Relaxed structures: R-3m BaSiF6(10-10) on C2/c SrGeO3(10-1)

2 cells of BaSiF6(10-10) on 1 of SrGeO3(10-1), with [1-210] along [010]; the film is strained by +1.4% and −3.0% in the plane and +0.6% along its normal. The learned potential PET-MAD placed the film on the substrate, for up to three pairs of terminations. DFT then relaxed up to 6 Å on each side of the interface, with the rest of the substrate held and the rest of the film rigid, and the same atoms of each slab alone.

The interface (18 Ba, 108 F, 24 Ge, 72 O, 18 Si and 24 Sr atoms), relaxed in r2SCAN+rVV10:
264
Lattice="7.2284 0 0 0 13.4565 0 0 0 53.76" pbc="T T F"
O 2.701 3.587 7.329
O 0.887 10.297 7.331
Sr 1.647 1.735 8.475
Sr 1.971 8.466 8.478
Ge 3.21 4.61 8.57
Ge 0.399 11.334 8.569
O 4.993 4.684 8.857
O 5.847 11.419 8.866
O 2.81 6.244 8.971
O 0.81 12.968 8.959
O 6.716 2.321 9.097
O 4.133 9.049 9.092
Ge 6.03 3.668 9.892
Ge 4.813 10.395 9.895
Sr 5.494 0.265 10.02
O 2.51 3.733 10.038
Sr 5.349 6.991 10.016
O 1.106 10.461 10.036
O 2.961 1.074 10.638
O 0.655 7.802 10.637
O 6.78 4.888 10.846
O 4.06 11.611 10.849
O 5.05 2.774 11.126
O 5.793 9.5 11.127
Ge 3.271 2.663 11.245
Ge 0.344 9.392 11.244
Sr 1.723 5.704 11.51
Sr 1.89 12.432 11.509
O 4.278 6.532 12.083
O 6.565 13.261 12.082
O 2.931 3.456 12.726
O 0.683 10.186 12.724
Sr 5.456 4.34 13.229
Sr 5.387 11.068 13.229
Ge 6.877 0.681 13.524
Ge 3.966 7.41 13.524
O 1.442 0.591 13.676
O 2.172 7.319 13.676
O 0.438 5.17 13.866
O 3.176 11.898 13.866
O 6.527 2.285 14.017
O 4.316 9.014 14.017
Sr 1.807 3.048 14.828
Ge 1.121 6.412 14.828
O 4.713 6.412 14.828
Sr 1.807 9.776 14.828
Ge 2.493 13.14 14.828
O 6.129 13.14 14.828
O 4.316 3.811 15.64
O 6.527 10.539 15.64
O 3.176 0.926 15.791
O 0.438 7.654 15.791
O 2.172 5.506 15.981
O 1.442 12.234 15.981
Ge 3.966 5.415 16.133
Ge 6.877 12.143 16.133
Sr 5.387 1.756 16.428
Sr 5.456 8.484 16.428
O 0.677 2.599 16.966
O 2.937 9.327 16.966
O 4.291 6.315 17.564
O 6.552 13.043 17.564
Sr 1.841 0.43 18.102
Sr 1.773 7.158 18.102
Ge 0.352 3.499 18.397
Ge 3.263 10.227 18.397
O 5.786 3.408 18.549
O 5.057 10.136 18.549
O 4.052 1.26 18.739
O 6.79 7.988 18.739
O 0.702 5.103 18.89
O 2.913 11.831 18.89
O 1.099 2.502 19.701
Ge 4.736 2.502 19.701
Sr 5.421 5.866 19.701
O 2.515 9.23 19.701
Ge 6.107 9.23 19.701
Sr 5.421 12.594 19.701
O 2.913 6.628 20.513
O 0.702 13.357 20.513
O 4.052 3.744 20.664
O 6.79 10.472 20.664
O 5.786 1.595 20.854
O 5.057 8.323 20.854
Ge 0.352 1.504 21.006
Ge 3.263 8.233 21.006
Sr 1.841 4.574 21.301
Sr 1.773 11.302 21.301
O 6.467 5.467 21.861
O 4.374 12.195 21.863
O 0.66 2.406 22.431
O 2.955 9.135 22.432
Sr 5.306 3.2 23.006
Sr 5.535 9.927 23.007
O 1.405 6.2 23.335
Ge 6.833 6.295 23.32
O 2.207 12.931 23.335
Ge 4.01 13.023 23.322
O 3.041 3.965 23.676
O 0.571 10.693 23.671
O 4.259 1.15 23.96
O 6.585 7.877 23.958
Sr 1.701 1.887 24.536
Ge 2.426 5.322 24.531
O 6.016 5.259 24.549
Sr 1.912 8.617 24.536
Ge 1.186 12.049 24.529
O 4.829 11.987 24.55
O 6.527 2.637 25.321
O 3.296 6.578 25.276
O 4.316 9.365 25.328
O 0.319 13.303 25.281
O 1.254 4.744 25.736
O 2.353 11.457 25.734
Ge 6.752 4.256 25.847
Ge 4.089 10.985 25.848
Sr 5.563 0.512 26.335
Sr 5.278 7.238 26.337
F 1.755 2.682 27.019
F 1.835 9.412 27.016
O 6.242 4.902 27.339
O 4.591 11.637 27.34
F 3.058 0.82 27.557
F 0.536 7.545 27.571
F 0.675 0.741 27.896
F 2.916 7.464 27.892
Si 1.912 1.77 28.403
Ba 1.582 5.172 28.417
Si 1.683 8.5 28.404
Ba 2.014 11.904 28.411
F 3.132 2.837 28.918
F 0.466 9.572 28.922
F 5.382 0.735 29.059
F 5.429 7.465 29.062
F 0.749 2.744 29.175
F 2.844 9.479 29.174
F 4.241 5.451 29.666
F 6.579 12.185 29.662
F 2.11 0.839 29.777
F 1.483 7.566 29.776
F 6.611 5.523 29.935
F 4.2 12.252 29.943
Ba 5.451 3.126 30.436
Si 5.322 6.486 30.445
Ba 5.373 9.858 30.437
Si 5.492 13.214 30.445
F 6.756 0.723 31.01
F 4.063 7.46 31.011
F 4.394 0.781 31.228
F 1.809 5.172 31.162
F 6.42 7.507 31.229
F 1.778 11.901 31.16
F 2.992 3.203 31.836
F 5.235 5.504 31.828
F 0.609 9.921 31.831
F 5.595 12.238 31.829
F 0.61 3.198 31.852
F 2.99 9.939 31.862
Ba 1.83 0.824 32.527
Si 1.804 4.19 32.534
Ba 1.759 7.552 32.527
Si 1.788 10.919 32.534
F 5.402 2.937 33.219
F 0.606 5.168 33.222
F 2.98 5.194 33.213
F 5.402 9.665 33.219
F 0.606 11.896 33.222
F 2.98 11.922 33.213
F 4.214 0.953 33.914
F 6.593 0.976 33.906
F 1.798 3.203 33.907
F 4.214 7.682 33.914
F 6.593 7.704 33.906
F 1.798 9.931 33.907
Si 5.407 1.95 34.599
Ba 5.408 5.314 34.599
Si 5.407 8.678 34.599
Ba 5.408 12.043 34.599
F 1.788 0.694 35.29
F 4.22 2.925 35.292
F 6.594 2.951 35.283
F 1.788 7.422 35.29
F 4.22 9.654 35.292
F 6.594 9.68 35.283
F 5.412 0.96 35.978
F 0.6 5.439 35.985
F 2.979 5.462 35.976
F 5.412 7.689 35.978
F 0.6 12.167 35.985
F 2.979 12.19 35.976
Ba 1.794 3.072 36.669
Si 1.793 6.435 36.67
Ba 1.794 9.8 36.669
Si 1.793 13.163 36.67
F 0.606 0.683 37.363
F 2.98 0.709 37.354
F 5.402 5.179 37.361
F 0.606 7.411 37.363
F 2.98 7.437 37.354
F 5.402 11.908 37.361
F 6.593 3.219 38.047
F 1.798 5.446 38.049
F 6.593 9.947 38.047
F 1.798 12.174 38.049
F 4.214 3.196 38.056
F 4.214 9.924 38.056
Ba 5.408 0.829 38.74
Si 5.407 4.192 38.741
Ba 5.408 7.557 38.74
Si 5.407 10.92 38.741
F 1.788 2.937 39.431
F 4.22 5.168 39.434
F 6.594 5.194 39.425
F 1.788 9.665 39.431
F 4.22 11.896 39.434
F 6.594 11.922 39.425
F 0.6 0.953 40.127
F 2.979 0.976 40.118
F 5.412 3.203 40.12
F 0.6 7.682 40.127
F 2.979 7.704 40.118
F 5.412 9.931 40.12
Si 1.788 1.952 40.806
Ba 1.79 5.31 40.833
Si 1.788 8.68 40.806
Ba 1.79 12.038 40.833
F 0.599 2.933 41.499
F 2.974 2.942 41.499
F 0.599 9.662 41.499
F 2.974 9.67 41.499
F 5.398 0.782 41.601
F 5.398 7.51 41.601
F 1.796 0.955 42.183
F 4.197 5.529 42.203
F 6.596 5.524 42.192
F 1.796 7.683 42.183
F 4.197 12.257 42.203
F 6.596 12.252 42.192
Ba 5.402 3.147 42.905
Si 5.403 6.47 42.943
Ba 5.402 9.876 42.905
Si 5.403 13.198 42.943
F 1.778 5.09 43.61
F 1.778 11.818 43.61
F 4.226 0.737 43.676
F 6.59 0.733 43.663
F 4.226 7.465 43.676
F 6.59 7.461 43.663
F 5.408 5.444 44.244
F 5.408 12.173 44.244
F 0.573 3.144 44.335
F 2.99 3.141 44.323
F 0.573 9.873 44.335
F 2.99 9.869 44.323
Ba 1.79 0.741 44.876
Ba 1.79 7.47 44.876
Si 1.786 4.138 45.055
Si 1.786 10.866 45.055
F 0.62 5.144 45.704
F 2.966 5.139 45.685
F 0.62 11.873 45.704
F 2.966 11.867 45.685
F 1.792 3.08 46.356
F 1.792 9.809 46.356

The strained slab of R-3m BaSiF6(10-10) alone (18 Ba, 108 F and 18 Si atoms), relaxed in r2SCAN+rVV10:
144
Lattice="7.2284 0 0 0 13.4565 0 0 0 33.6" pbc="T T F"
F 1.786 3.023 7.16
F 1.778 9.751 7.164
F 0.616 0.957 7.825
F 2.963 0.961 7.819
F 0.615 7.685 7.823
F 2.964 7.688 7.828
Si 1.789 1.963 8.46
Si 1.787 8.691 8.463
Ba 1.789 5.359 8.617
Ba 1.789 12.089 8.618
F 5.402 0.666 9.25
F 0.585 2.96 9.188
F 3 2.957 9.18
F 5.401 7.393 9.241
F 0.587 9.692 9.193
F 2.997 9.687 9.182
F 4.213 5.376 9.831
F 6.582 5.379 9.812
F 4.216 12.102 9.828
F 6.582 12.102 9.812
F 1.78 1.01 9.902
F 1.788 7.735 9.902
Si 5.4 6.369 10.546
Si 5.402 13.095 10.546
Ba 5.406 2.966 10.587
Ba 5.405 9.692 10.587
F 4.207 0.584 11.291
F 6.6 0.58 11.294
F 1.78 5.151 11.287
F 4.2 7.313 11.288
F 6.602 7.306 11.297
F 1.789 11.88 11.289
F 5.413 5.328 11.889
F 5.407 12.057 11.889
F 0.604 3.17 11.984
F 2.981 3.176 11.979
F 0.605 9.893 11.977
F 2.982 9.906 11.983
Ba 1.789 0.798 12.647
Ba 1.789 7.526 12.647
Si 1.793 4.158 12.666
Si 1.79 10.885 12.666
F 5.397 2.902 13.349
F 2.974 5.16 13.343
F 5.397 9.63 13.349
F 2.974 11.888 13.343
F 0.6 5.134 13.352
F 0.6 11.862 13.352
F 4.209 0.919 14.044
F 6.588 0.942 14.036
F 1.792 3.169 14.037
F 4.209 7.647 14.044
F 6.588 7.67 14.036
F 1.792 9.897 14.037
Si 5.401 1.915 14.729
Ba 5.403 5.28 14.729
Si 5.401 8.643 14.729
Ba 5.403 12.008 14.729
F 1.782 0.659 15.42
F 4.215 2.891 15.422
F 6.588 2.917 15.413
F 1.782 7.388 15.42
F 4.215 9.619 15.422
F 6.588 9.645 15.413
F 5.407 0.926 16.108
F 0.595 5.404 16.115
F 2.974 5.427 16.106
F 5.407 7.654 16.108
F 0.595 12.133 16.115
F 2.974 12.155 16.106
Ba 1.789 3.037 16.799
Si 1.787 6.401 16.8
Ba 1.789 9.765 16.799
Si 1.787 13.129 16.8
F 0.6 0.648 17.493
F 2.974 0.674 17.484
F 5.397 5.145 17.49
F 0.6 7.377 17.493
F 2.974 7.402 17.484
F 5.397 11.873 17.49
F 4.209 3.162 18.186
F 6.588 3.184 18.177
F 1.792 5.412 18.179
F 4.209 9.89 18.186
F 6.588 9.913 18.177
F 1.792 12.14 18.179
Ba 5.403 0.794 18.87
Si 5.401 4.158 18.871
Ba 5.403 7.523 18.87
Si 5.401 10.886 18.871
F 1.782 2.902 19.561
F 4.215 5.134 19.564
F 6.588 5.16 19.555
F 1.782 9.63 19.561
F 4.215 11.862 19.564
F 6.588 11.888 19.555
F 2.974 0.942 20.248
F 5.407 3.169 20.25
F 2.974 7.67 20.248
F 5.407 9.897 20.25
F 0.595 0.919 20.257
F 0.595 7.647 20.257
Si 1.783 1.917 20.936
Si 1.783 8.646 20.936
Ba 1.784 5.275 20.963
Ba 1.784 12.003 20.963
F 0.594 2.899 21.629
F 2.968 2.907 21.629
F 0.594 9.627 21.629
F 2.968 9.636 21.629
F 5.392 0.748 21.731
F 5.392 7.476 21.731
F 1.791 0.92 22.313
F 4.192 5.495 22.333
F 6.59 5.489 22.322
F 1.791 7.649 22.313
F 4.192 12.223 22.333
F 6.59 12.217 22.322
Ba 5.397 3.113 23.035
Ba 5.397 9.841 23.035
Si 5.397 6.436 23.073
Si 5.397 13.164 23.073
F 1.773 5.055 23.74
F 1.773 11.784 23.74
F 4.221 0.703 23.806
F 6.584 0.699 23.793
F 4.221 7.431 23.806
F 6.584 7.427 23.793
F 5.402 5.41 24.374
F 5.402 12.138 24.374
F 0.567 3.11 24.465
F 2.984 3.106 24.453
F 0.567 9.838 24.465
F 2.984 9.835 24.453
Ba 1.784 0.707 25.006
Ba 1.784 7.435 25.006
Si 1.781 4.104 25.185
Si 1.781 10.832 25.185
F 0.615 5.11 25.834
F 2.961 5.105 25.815
F 0.615 11.838 25.834
F 2.961 11.833 25.815
F 1.786 3.046 26.486
F 1.786 9.774 26.486
